Relaxed point defects in SnNaSr4Se4 (I-4)

Each is one defect in a periodic cell, named by the atoms that it adds and removes. Nearby atoms may have rearranged, and its site needn't be the most stable one. Unless it was free, the lattice is the bulk crystal's, which may come from another functional.

One Se vacancy (Na8Se31Sn8Sr32), relaxed in r2SCAN:
79
Lattice="-14.0437 0 0 -14.0437 -14.0437 0 7.0219 7.0219 12.5462" pbc="T T T"
Na -2.545 -0.826 1.193
Na -11.265 0.706 1.281
Se -10.515 -10.492 1.449
Se -3.538 -3.539 1.445
Sr -9.152 -7.694 1.519
Sr -18.946 -6.336 1.522
Se -5.003 0.714 1.529
Sr -21.804 -11.901 1.558
Se -20.384 -9.127 1.6
Sr -13.265 -9.087 1.609
Se -16.129 -7.816 1.575
Se -11.964 -6.21 1.576
Sr -14.824 -4.949 1.613
Se -7.716 -4.892 1.597
Sr -6.28 -2.112 1.556
Sr -17.623 -10.572 1.684
Sr -10.478 -3.46 1.684
Sn -14.415 -12.654 2.132
Sn -13.553 -1.412 2.145
Sn -1.405 -0.448 4.23
Sn -12.615 0.424 4.252
Sr -10.618 -10.527 4.581
Se -9.201 -7.759 4.576
Se -18.902 -6.279 4.579
Sr -17.478 -3.515 4.591
Se -13.327 -9.062 4.698
Sr -20.445 -9.015 4.71
Sr -16.155 -7.745 4.716
Sr -11.948 -6.3 4.722
Se -14.777 -4.989 4.702
Sr -7.659 -5.023 4.707
Se -6.272 -2.105 4.724
Sr -9.107 -0.79 4.716
Sr -4.948 0.785 4.674
Se -7.791 2.103 4.725
Se -17.724 -10.448 4.819
Se -10.377 -3.593 4.823
Na -13.144 -2.635 5.123
Na -0.918 2.621 5.105
Na -9.662 -7.938 7.421
Na -18.446 -6.1 7.424
Se -3.431 -3.349 7.727
Se -10.628 3.346 7.722
Sr -13.328 -9.128 7.818
Se -16.09 -7.746 7.834
Se -12.019 -6.302 7.844
Sr -14.774 -4.917 7.822
Se -9.135 -0.765 7.827
Sr -2.006 -0.629 7.835
Sr -12.054 0.624 7.845
Se -4.924 0.765 7.821
Sr -6.237 -2.083 7.883
Sr -7.815 2.085 7.881
Sr -10.55 -3.596 7.963
Se -13.312 -2.174 7.969
Se -0.742 2.169 7.958
Sr -3.506 3.582 7.951
Sn -20.623 -8.419 8.301
Sn -7.489 -5.616 8.289
Sn -8.431 -7.459 10.393
Sn -19.669 -6.567 10.399
Sr -16.137 -7.79 10.89
Sr -11.986 -6.247 10.932
Sr -3.559 -3.457 10.877
Se -2.115 -0.687 10.946
Se -11.939 0.687 10.95
Sr -10.504 3.446 10.861
Se -14.842 -4.948 10.978
Sr -13.37 -2.121 11.024
Se -6.305 -2.04 11.018
Sr -9.134 -0.737 10.997
Sr -4.917 0.744 10.991
Se -7.747 2.056 11.019
Sr -0.686 2.122 11.021
Se 0.772 4.947 10.979
Se -10.576 -3.496 11.107
Se -3.466 3.499 11.102
Na -7.858 -4.459 11.353
Na -6.174 4.478 11.364
